Relaxed crystal structures

CaZrAs2 (I41/amd), relaxed in r2SCAN:
{"group": "I4_1/amd", "origin": 1, "cell": {"a": 5.653, "c": 11.426}, "sites": [["Zr", "4a", 0, 0, 0], ["Ca", "4b", 0, 0, 0.5], ["As", "8e", 0, 0, 0.2387]]}
